Relaxed structures: amorphous SiO2/HfO2 with an oxide layer of 50% Ac and 50% Ce

Each slab has the added oxide between SiO2 below and HfO2 above. Learned potentials melted, quenched and relaxed it. DFT then relaxed only its middle, for up to 12 steps.

A slab (Ac4Ce4Hf24O110Si24), relaxed in r2SCAN:
166
Lattice="10.5 0 0 0 10.5 0 0 0 30" pbc="T T F"
O 8.124 0.929 5.386
O 7.974 6.078 5.53
O 9.106 3.44 5.586
O 7.489 8.835 5.603
O 5.513 0.102 5.699
O 0.269 1.223 5.658
Si 9.298 1.867 6.024
Si 7.098 10.354 6.048
O 2.879 0.58 6.198
O 4.642 2.486 6.291
Si 8.251 4.642 6.308
O 5.643 7.14 6.323
Si 7.268 7.373 6.283
O 6.774 4.021 6.508
O 4.247 4.987 6.545
O 1.047 9.253 6.463
Si 1.318 0.357 6.578
Si 4.408 0.924 6.582
O 2.831 7.26 6.642
Si 5.257 3.793 6.977
Si 4.265 6.544 6.965
Si 1.547 7.996 7.369
O 9.171 1.807 7.644
O 7.22 0.104 7.66
O 9.016 5.047 7.698
O 0.276 7.023 7.651
O 8.074 7.434 7.717
O 1.049 0.831 8.115
O 4.71 0.629 8.172
Si 9.333 6.546 8.272
O 5.75 8.758 8.476
O 5.366 3.629 8.59
O 4.401 6.579 8.587
Si 6.03 10.327 8.713
Si 10.263 1.562 8.797
O 2.059 8.61 8.776
O 2.837 3.448 9.15
O 0.256 2.946 9.4
Si 5.038 7.713 9.554
Si 4.337 3.402 9.83
O 9.477 6.675 9.875
O 9.509 0.705 9.997
O 6.676 0.335 10.092
Si 1.54 3.597 10.132
Si 2.453 8.979 10.284
O 1.157 5.177 10.374
O 4.085 8.762 10.391
O 4.641 2.158 10.748
O 5.85 6.901 10.725
Si 8.108 0.732 10.827
O 4.353 4.738 10.796
O 1.983 10.43 10.783
Si 10.265 5.772 10.968
O 9.315 4.498 11.228
O 1.827 7.852 11.237
O 7.837 2.28 11.324
O 1.675 2.94 11.609
Si 5.462 5.564 11.624
O 6.767 4.617 11.879
Si 8.12 3.758 11.966
O 8.001 10.25 12.067
O 0.05 6.52 12.392
Ce 1.069 0.875 12.501
Ac 5.467 0.918 12.549
Si 1.158 7.758 12.716
O 0.369 9.148 13.02
O 4.804 5.841 13.072
O 3.067 0.403 13.427
O 8.574 3.576 13.513
O 9.646 1.083 13.717
Ac 2.325 4.74 13.682
O 7.235 7.685 13.717
O 2.228 7.203 13.76
Ce 8.602 9.135 13.998
O 4.294 2.597 14.092
O 1.638 2.327 14.246
O 5.694 9.744 14.337
Si 8.693 2.182 14.42
Ce 5.114 7.731 14.449
Si 3.065 1.618 14.537
O 7.137 1.759 14.558
Ac 5.959 3.955 15.444
O 9.9 8.073 15.602
O 9.351 2.72 15.813
O 3.532 4.801 15.768
O 6.042 6.318 15.8
O 3.173 1.106 16.044
O 0.801 4.679 15.952
O 8.282 10.007 16.013
O 4.674 8.354 16.544
Ac 5.926 0.088 16.744
Si 10.202 3.763 16.714
O 5.798 2.443 17.241
Ce 9.527 8.892 17.337
Hf 2.409 4.721 17.401
O 9.107 4.57 17.591
Hf 5.511 6.919 17.651
Hf 2.245 1.271 17.846
O 0.734 2.949 17.772
O 7.192 8.05 17.969
O 0.618 0.065 18.051
O 6.333 5.007 18.157
O 3.316 3.15 18.252
O 3.703 5.97 18.341
O 3.773 0.131 18.422
O 0.919 5.327 18.837
O 7.434 10.394 18.925
Hf 5.363 3.262 19.027
Hf 8.092 4.93 19.221
O 0.146 8.361 19.368
O 7.426 3.055 19.59
O 5.504 7.263 19.81
O 1.842 1.554 19.881
Hf 0.67 3.31 19.957
O 8.535 6.812 19.951
Hf 7.255 8.456 19.954
Hf 0.411 10.369 20.135
O 5.429 1.647 20.217
O 9.703 1.665 20.176
Hf 0.401 6.568 20.323
Hf 4.02 0.188 20.371
Hf 7.712 1.189 20.377
Hf 3.93 6.118 20.4
O 9.58 4.459 20.632
O 5.226 4.517 20.662
O 2.228 7.05 20.692
O 2.129 4.288 20.849
O 5.655 9.597 20.818
O 2.217 9.747 20.829
O 8.928 9.713 20.82
O 0.39 0.474 22.432
O 3.89 0.481 22.428
O 7.39 0.481 22.43
O 0.394 5.724 22.435
O 3.89 5.732 22.433
O 7.389 5.733 22.436
O 0.392 3.198 22.626
O 3.891 3.206 22.629
O 7.394 3.207 22.623
O 0.39 8.448 22.617
O 3.891 8.454 22.63
O 7.39 8.455 22.629
Hf 2.141 4.319 22.918
Hf 5.642 4.323 22.914
Hf 9.144 4.321 22.917
Hf 2.139 9.568 22.91
Hf 5.64 9.571 22.916
Hf 9.141 9.57 22.911
Hf 0.39 1.73 24.017
Hf 3.889 1.733 24.014
Hf 7.391 1.737 24.013
Hf 0.391 6.985 24.015
Hf 3.89 6.983 24.019
Hf 7.39 6.986 24.02
O 2.139 0.438 24.382
O 5.638 0.443 24.385
O 9.139 0.44 24.384
O 2.139 2.88 24.446
O 5.643 2.883 24.438
O 9.141 2.882 24.443
O 2.143 5.691 24.389
O 5.639 5.692 24.388
O 9.141 5.692 24.388
O 2.135 8.133 24.441
O 5.641 8.134 24.447
O 9.144 8.135 24.439

A slab (Ac4Ce4Hf24O110Si24), relaxed in r2SCAN:
166
Lattice="10.5 0 0 0 10.5 0 0 0 30" pbc="T T F"
O 7.371 4.934 5.41
O 4.651 5.591 5.382
O 2.756 3.813 5.618
O 6.246 7.569 5.597
O 1.428 1.684 5.657
O 9.384 2.866 5.652
O 9.777 0.232 5.921
Si 6.162 5.963 5.899
O 4.251 1.66 6.084
Si 10.389 1.69 6.226
Si 8.045 3.649 6.238
Si 3.29 5.213 6.201
O 2.093 6.323 6.213
O 6.211 10.37 6.223
Si 2.782 2.344 6.306
O 6.855 2.518 6.262
O 8.3 8.687 6.37
Si 6.706 8.83 6.543
O 0.492 8.458 6.56
Si 5.757 1.38 6.697
Si 9.676 9.382 6.805
Si 1.117 7.121 7.252
O 6.214 5.723 7.504
O 8.59 4.231 7.678
O 3.717 4.89 7.731
O 10.267 6.33 7.737
O 10.495 1.789 7.857
O 2.528 2.356 7.925
O 6.161 8.542 8.04
O 5.701 1.542 8.31
O 9.468 9.701 8.376
O 0.676 4.146 8.542
Si 9.78 4.975 8.504
Si 5.046 5.304 8.536
O 2.06 7.514 8.523
Si 1.121 2.605 8.699
O 5.293 3.896 9.46
O 5.401 6.547 9.625
Si 6.179 8.033 9.553
Si 5.482 2.249 9.709
Si 9.141 9.184 9.857
O 9.159 5.22 9.954
Si 1.741 8.161 10.023
O 7.797 8.186 9.98
O 1.213 2.227 10.248
O 2.67 9.512 10.172
O 4.457 1.15 10.371
O 0.102 8.528 10.371
O 6.949 2.199 10.474
O 5.279 9.033 10.473
O 8.798 0.048 10.687
Si 4.05 10.124 10.848
O 2.215 7.033 11.065
Si 7.749 1.075 11.411
O 1.443 4.505 11.61
Si 1.63 2.884 11.701
Ac 7.64 4.628 11.681
O 6.657 0.282 12.199
O 3.064 2.494 12.177
O 8.581 2.148 12.348
Si 1.917 5.924 12.251
O 3.979 10.061 12.455
O 5.408 3.898 12.712
O 0.604 2.226 12.78
O 5.966 6.42 12.818
O 3.331 5.708 13.058
O 0.678 6.546 13.079
O 7.897 8.015 13.146
Ce 5.851 9.025 13.267
Si 4.887 5.289 13.377
Si 9.769 1.709 13.456
Ce 10.036 8.356 13.473
O 9.539 0.127 13.722
Ac 4.415 1.896 13.926
O 8.309 4.916 14.021
O 5.951 0.039 14.701
Hf 7.216 6.472 14.724
O 1.15 8.854 14.736
O 9.529 2.407 14.888
O 5.321 5.263 14.948
O 5.773 7.884 15.238
O 8.93 7.702 15.341
O 2.167 0.613 15.893
O 3.687 3.048 15.942
Ac 8.034 0.503 15.978
Hf 8.754 3.981 15.995
Si 1.756 9.555 16.082
O 7.119 2.728 16.186
O 7.547 5.557 16.479
O 3.103 8.748 16.516
O 10.386 5.087 16.596
Hf 4.96 8.338 17.036
Ce 9.966 7.14 17.123
O 0.474 9.357 17.127
O 6.668 9.442 17.231
Hf 2.662 2.034 17.302
Ac 5.479 4.182 17.253
O 9.15 3.316 18.023
O 5.095 6.743 18.225
O 4.338 1.876 18.324
O 1.804 3.465 18.437
O 1.208 6.425 18.501
O 8.673 0.531 18.611
O 1.471 0.937 18.689
O 9.016 5.96 18.726
Hf 0.156 4.6 18.792
O 8.866 8.562 18.762
O 4.781 9.572 18.802
Hf 7.109 9.695 19.148
Hf 0.106 9.863 19.191
O 2.063 9.008 19.286
O 6.485 3.123 19.601
Si 3.521 9.485 19.826
Ce 8.48 2.289 19.986
Hf 4.971 1.989 20.264
Hf 1.617 2.11 20.343
O 10.449 3.231 20.346
Hf 5.245 6.716 20.334
Hf 1.773 7.113 20.331
Hf 8.744 7.077 20.326
O 6.859 8.155 20.327
O 0.014 8.289 20.534
O 6.747 0.608 20.587
O 3.459 0.365 20.688
O 3.38 2.981 20.693
O 0.077 5.753 20.744
O 3.453 5.771 20.704
O 3.769 8.196 20.743
O 0.005 0.602 20.768
O 6.963 5.711 20.782
O 1.705 1.645 22.422
O 5.199 1.643 22.416
O 8.708 1.646 22.414
O 1.705 6.893 22.419
O 5.203 6.894 22.418
O 8.706 6.897 22.416
O 1.703 4.371 22.612
O 5.2 4.373 22.607
O 8.702 4.375 22.609
O 1.706 9.62 22.61
O 5.202 9.622 22.614
O 8.705 9.626 22.61
Hf 3.453 0.241 22.907
Hf 6.953 0.24 22.901
Hf 10.456 0.242 22.903
Hf 3.452 5.492 22.903
Hf 6.952 5.491 22.902
Hf 10.452 5.491 22.902
Hf 1.703 2.907 24.004
Hf 5.201 2.906 23.997
Hf 8.703 2.905 23.997
Hf 1.703 8.156 24.001
Hf 5.203 8.155 24.002
Hf 8.704 8.158 23.998
O 3.454 1.618 24.376
O 6.954 1.616 24.367
O 10.453 1.617 24.373
O 3.453 4.059 24.43
O 6.95 4.056 24.423
O 10.45 4.058 24.427
O 3.453 6.866 24.374
O 6.955 6.867 24.37
O 10.454 6.868 24.37
O 3.452 9.308 24.434
O 6.953 9.307 24.427
O 10.454 9.309 24.428

A slab (Ac4Ce4Hf24O110Si24), relaxed in r2SCAN:
166
Lattice="10.5 0 0 0 10.5 0 0 0 30" pbc="T T F"
O 0.847 8.879 5.497
O 0.932 1.259 5.713
O 0.265 6.257 5.824
O 2.784 7.264 5.84
Si 1.23 7.497 6.268
Si 0.783 10.255 6.348
O 1.045 3.868 6.418
O 5.348 8.243 6.45
O 8.918 4.305 6.486
O 4.71 5.647 6.577
Si 10.377 4.962 6.731
Si 4.135 7.156 6.697
Si 1.398 2.364 6.842
O 9.794 10.191 6.945
O 8.168 1.87 7.068
O 2.973 2.084 7.144
O 4.761 0.127 7.234
O 6.418 3.913 7.265
Si 7.937 3.423 7.441
O 7.31 9.97 7.45
O 2.071 10.156 7.367
Si 5.804 9.42 7.518
Si 8.584 0.428 7.692
Si 3.33 0.616 7.773
Si 5.347 4.935 7.893
O 1.03 7.616 7.897
O 0.608 2.029 8.223
O 10.328 5.417 8.293
O 3.703 7.353 8.255
O 4.253 4.157 8.802
O 5.888 6.121 8.915
O 8.192 3.64 9.015
O 5.713 8.797 9.022
Si 0.256 6.779 9.062
O 9.165 0.664 9.214
Si 4.938 7.411 9.312
O 3.46 0.611 9.381
Si 10.454 1.571 9.632
O 9.426 7.43 9.741
O 1.186 6.477 10.341
Si 4.328 4.146 10.427
O 1.006 0.651 10.493
O 10.088 2.868 10.523
Si 8.642 3.647 10.569
Si 2.586 0.293 10.713
O 4.458 2.59 10.778
O 4.362 7.328 10.77
O 2.987 4.784 11.045
O 8.6 5.209 10.989
Si 8.546 6.832 10.994
O 7.16 7.653 11.069
O 5.573 4.827 11.204
O 2.538 9.218 11.174
O 7.79 2.758 11.624
Si 1.841 5.754 11.656
O 8.887 9.836 11.731
Si 3.578 8.151 11.908
O 3.154 0.958 12.057
Si 4.346 2.021 12.287
O 2.564 7.025 12.487
O 9.246 7.198 12.457
Ce 7.001 9.307 12.5
O 5.807 1.291 12.581
O 0.963 4.991 12.708
Ce 0.101 9.332 12.76
O 4.722 8.738 12.867
Si 7.194 2.166 13.031
Ce 5.391 5.174 13.295
O 4.112 3.135 13.412
O 7.96 0.928 13.73
O 6.901 6.936 13.765
O 1.289 0.068 14.024
O 6.79 3.417 13.994
Si 8.516 7.138 14.001
O 0.538 7.897 14.289
O 8.495 8.799 14.262
O 4.162 5.978 14.606
O 3.921 0.174 14.808
O 9.184 6.045 14.916
Ac 1.445 5.037 15.076
Si 2.406 10.482 15.234
Ac 4.901 8.088 15.83
Si 0.822 8.323 15.822
O 2.38 8.885 15.791
Ac 5.008 2.056 15.867
Ce 8.35 0.238 16.128
O 7.568 2.055 16.329
O 3.201 3.741 16.34
O 10.474 9.597 16.346
O 10.48 3.696 16.425
O 2.042 0.811 16.578
Ac 8.025 4.662 16.588
O 6.238 10.177 16.572
O 0.888 7.013 16.733
O 6.703 6.964 16.939
O 5.653 3.832 17.538
O 4.201 6.201 17.906
Hf 0.981 0.012 18.12
Hf 3.629 4.32 18.128
O 8.327 10.106 18.224
Hf 0.394 3.536 18.331
O 4.941 1.431 18.445
O 1.749 5.081 18.366
O 4.726 8.762 18.381
O 10.357 1.522 18.5
O 9.738 5.375 18.468
O 8.502 3.251 18.619
O 0.092 8.747 18.723
Hf 6.234 10.182 18.675
Hf 0.72 6.792 18.811
Hf 5.881 6.886 18.794
O 2.328 2.682 18.941
Hf 6.385 3.047 19.271
O 6.95 5.3 19.289
O 2.421 10.373 19.495
O 7.088 8.443 19.6
O 7.105 1.173 19.788
Hf 3.603 1.552 20.012
O 2.121 7.411 19.984
Hf 9 8.849 20.004
Hf 8.957 1.819 20.148
Hf 8.686 4.966 20.207
Hf 3.606 8.628 20.162
O 4.674 3.363 20.275
O 10.233 3.518 20.508
O 9.758 6.953 20.46
O 9.888 0.034 20.625
O 4.903 7.149 20.595
O 4.835 10.4 20.569
O 7.584 3.402 20.889
O 3.644 1.752 22.236
O 8.891 1.75 22.232
O 3.639 5.244 22.238
O 8.888 5.244 22.239
O 3.642 8.743 22.239
O 8.891 8.741 22.237
O 0.917 1.747 22.432
O 6.168 1.745 22.428
O 0.914 5.246 22.441
O 6.166 5.244 22.435
O 0.917 8.743 22.435
O 6.167 8.744 22.432
Hf 5.051 3.494 22.72
Hf 10.302 3.495 22.725
Hf 5.052 6.993 22.722
Hf 10.302 6.995 22.728
Hf 5.055 10.495 22.721
Hf 10.305 10.495 22.719
Hf 2.389 1.746 23.82
Hf 7.639 1.746 23.816
Hf 2.388 5.244 23.824
Hf 7.637 5.244 23.823
Hf 2.388 8.743 23.823
Hf 7.637 8.743 23.82
O 3.68 3.494 24.194
O 6.489 3.494 24.245
O 8.93 3.494 24.196
O 3.679 6.994 24.193
O 6.489 6.995 24.248
O 8.929 6.995 24.198
O 1.242 10.496 24.246
O 3.682 10.497 24.191
O 6.492 10.497 24.245
O 8.93 10.498 24.186
O 1.239 3.493 24.252
O 1.239 6.997 24.255
